Relaxed point defects in CoIr3 (I4/mmm)

Each is one defect in a periodic cell, named by the atoms that it adds and removes. Nearby atoms may have rearranged, and its site needn't be the most stable one. Unless it was free, the lattice is the bulk crystal's, which may come from another functional.

Pd in place of one Co atom (Co15Ir48Pd, net moment 38.3 μB), relaxed in r2SCAN:
64
Lattice="0 7.6085 7.4943 7.6085 0 7.4943 15.2169 15.2169 14.9886" pbc="T T T"
Co 1.905 1.903 3.75
Ir 0.004 3.806 3.749
Ir 3.803 1.905 5.622
Ir 1.907 3.802 5.622
Ir 3.813 5.707 5.622
Ir 5.692 1.923 7.496
Co 3.808 3.807 7.496
Ir 1.924 5.69 7.496
Ir 5.713 5.711 7.496
Pd 0.004 7.611 7.496
Co 3.805 7.611 7.496
Ir 5.709 3.811 9.369
Ir 3.813 5.707 9.369
Ir 7.612 5.709 9.367
Ir 5.71 7.611 9.367
Co 5.711 5.709 11.24
Co 9.514 5.71 11.241
Ir 3.808 7.611 11.243
Ir 7.612 7.611 11.238
Co 5.711 9.513 11.241
Co 9.513 9.511 11.241
Ir 3.808 11.415 11.243
Ir 7.612 11.415 11.243
Ir 7.612 5.687 13.089
Ir 5.689 7.611 13.089
Ir 9.536 7.611 13.089
Ir 13.319 7.611 13.119
Ir 7.612 9.534 13.089
Ir 11.421 9.514 13.117
Ir 5.709 11.42 13.117
Ir 9.516 11.42 13.116
Ir 7.612 13.317 13.119
Ir 11.412 13.316 13.116
Ir 9.533 9.531 14.99
Ir 13.321 9.51 14.99
Co 7.612 11.412 14.99
Co 11.417 11.415 14.99
Ir 9.512 13.319 14.99
Ir 13.3 13.299 14.99
Co 11.418 15.219 14.99
Ir 11.421 9.514 16.863
Ir 15.221 9.513 16.861
Ir 9.516 11.42 16.864
Ir 13.318 11.41 16.864
Ir 11.412 13.316 16.864
Ir 15.221 13.296 16.891
Ir 9.515 15.219 16.861
Ir 13.297 15.219 16.891
Ir 17.144 15.219 16.891
Ir 15.221 17.143 16.891
Co 13.319 13.317 18.739
Co 17.122 13.318 18.739
Ir 11.417 15.219 18.737
Ir 15.221 15.219 18.742
Co 13.32 17.121 18.739
Ir 11.417 19.023 18.737
Ir 17.123 15.219 20.613
Ir 15.221 17.121 20.613
Ir 13.318 19.018 20.611
Co 15.221 15.219 22.484
Ir 17.121 17.119 22.484
Co 15.221 19.025 22.484
Ir 19.02 17.122 24.358
Ir 17.124 19.018 24.358

Pd in place of one Ir atom (Co16Ir47Pd, net moment 40.7 μB), relaxed in r2SCAN:
64
Lattice="0 7.6085 7.4943 7.6085 0 7.4943 15.2169 15.2169 14.9886" pbc="T T T"
Pd 0 1.902 1.874
Ir 5.708 -0.001 5.622
Ir 3.808 1.902 5.624
Ir 1.903 3.803 5.619
Ir 5.708 3.805 5.622
Ir 0 5.703 5.618
Ir 3.804 5.706 5.621
Ir 5.706 5.711 7.493
Co 3.808 7.606 7.494
Ir 5.693 3.817 9.368
Ir 3.804 5.706 9.368
Ir 7.608 5.701 9.362
Ir 1.915 7.595 9.368
Ir 5.709 7.611 9.368
Ir 9.508 7.611 9.368
Ir 3.799 9.511 9.374
Ir 7.608 9.511 9.368
Ir 7.608 3.827 11.243
Co 5.704 5.71 11.241
Co 9.513 5.71 11.241
Ir 3.809 7.608 11.243
Ir 7.608 7.61 11.243
Ir 11.408 7.608 11.243
Co 5.71 9.511 11.242
Co 9.507 9.511 11.242
Ir 3.809 11.413 11.243
Ir 7.608 11.411 11.243
Ir 11.408 11.413 11.243
Ir 9.509 7.608 13.116
Ir 7.608 9.511 13.128
Ir 11.409 9.511 13.118
Ir 9.509 11.413 13.116
Ir 11.413 13.315 13.115
Co 7.608 7.599 14.974
Co 15.217 7.612 14.988
Ir 9.534 9.511 14.987
Ir 13.317 9.511 14.987
Co 7.608 11.422 14.974
Co 11.417 11.415 14.989
Co 15.217 11.409 14.988
Ir 9.511 13.319 14.987
Ir 13.315 13.31 14.987
Co 11.409 15.215 14.989
Ir 9.524 11.426 16.862
Ir 13.318 11.41 16.862
Ir 17.116 11.41 16.862
Ir 11.413 13.315 16.862
Ir 15.217 13.32 16.856
Ir 13.302 15.204 16.862
Ir 11.418 17.119 16.868
Co 13.313 13.311 18.736
Co 17.121 13.311 18.736
Ir 15.217 15.194 18.737
Co 13.305 17.119 18.75
Co 17.128 17.119 18.75
Ir 15.217 13.319 20.607
Ir 13.314 15.218 20.608
Ir 17.12 15.218 20.608
Ir 15.217 17.119 20.597
Ir 13.314 19.02 20.608
Ir 17.117 17.119 22.481
Ir 20.9 17.119 22.482
Co 19.017 19.023 22.483
Ir 17.119 20.919 22.481
